Relaxed crystal structures

PtIn2 (Fm-3m), relaxed in PBE:
{"group": "Fm-3m", "cell": {"a": 6.477}, "sites": [["Pt", "4a", 0, 0, 0], ["In", "8c", 0.25, 0.25, 0.25]]}

PtIn4 (I41/amd), relaxed in PBE:
{"group": "I4_1/amd", "origin": 1, "cell": {"a": 6.303, "c": 12.778}, "sites": [["Pt", "4a", 0, 0, 0], ["In", "16f", 0.2649, 0.25, 0.125]]}
